Relaxed point defects in Cd4TeSe3 (P-43m)

Each is one defect in a periodic cell, named by the atoms that it adds and removes. Nearby atoms may have rearranged, and its site needn't be the most stable one. Unless it was free, the lattice is the bulk crystal's, which may come from another functional.

One Te vacancy (Cd32Se24Te7), relaxed in r2SCAN+rVV10:
63
Lattice="12.4112 0 0 0 12.4112 0 0 0 12.4112" pbc="T T T"
Se 9.302 3.112 0.022
Te 0.008 6.225 0.003
Se 3.028 9.386 0.021
Te 6.189 12.408 0.003
Se 2.936 2.9 0.07
Te 6.177 6.24 0.061
Se 9.516 9.479 0.07
Cd 1.235 0.993 1.233
Cd 11.421 11.18 1.232
Cd 7.846 1.525 1.632
Cd 4.529 4.479 1.567
Cd 10.89 4.569 1.631
Cd 1.646 7.797 1.643
Cd 7.936 7.886 1.57
Cd 4.616 10.77 1.641
Se 0.073 2.898 2.932
Se 9.516 12.341 2.932
Se 0.025 9.386 3.025
Se 3.028 12.39 3.026
Se 6.219 3.062 3.085
Se 3.12 6.149 3.115
Se 9.355 6.196 3.086
Se 6.264 9.296 3.116
Cd 4.553 1.569 4.547
Cd 10.81 1.604 4.545
Cd 1.573 4.479 4.525
Cd 10.846 7.862 4.549
Cd 7.936 10.841 4.525
Cd 7.815 4.601 4.569
Cd 4.612 7.803 4.608
Cd 1.646 10.768 4.614
Se 3.091 3.061 6.214
Se 9.323 3.092 6.186
Te 0.067 6.239 6.172
Te 6.223 6.193 6.219
Se 9.355 9.326 6.215
Te 6.177 12.35 6.171
Te 0.008 12.408 6.186
Se 3.12 9.296 6.262
Cd 1.636 1.526 7.842
Cd 7.766 1.593 7.763
Cd 4.574 4.601 7.81
Cd 10.823 4.649 7.762
Cd 7.815 7.842 7.811
Cd 10.89 10.78 7.843
Cd 1.573 7.887 7.932
Cd 4.529 10.845 7.932
Se 0.026 3.113 9.298
Se 6.19 3.092 9.319
Se 9.323 6.225 9.319
Se 6.219 9.326 9.35
Se 9.302 12.389 9.299
Se 3.091 6.197 9.35
Se 0.073 9.479 9.513
Se 2.936 12.342 9.512
Cd 10.599 1.816 10.595
Cd 4.548 1.605 10.807
Cd 7.766 4.649 10.818
Cd 4.553 7.864 10.842
Cd 10.81 7.866 10.807
Cd 1.636 4.569 10.885
Cd 7.846 10.779 10.887
Cd 1.235 11.178 11.418
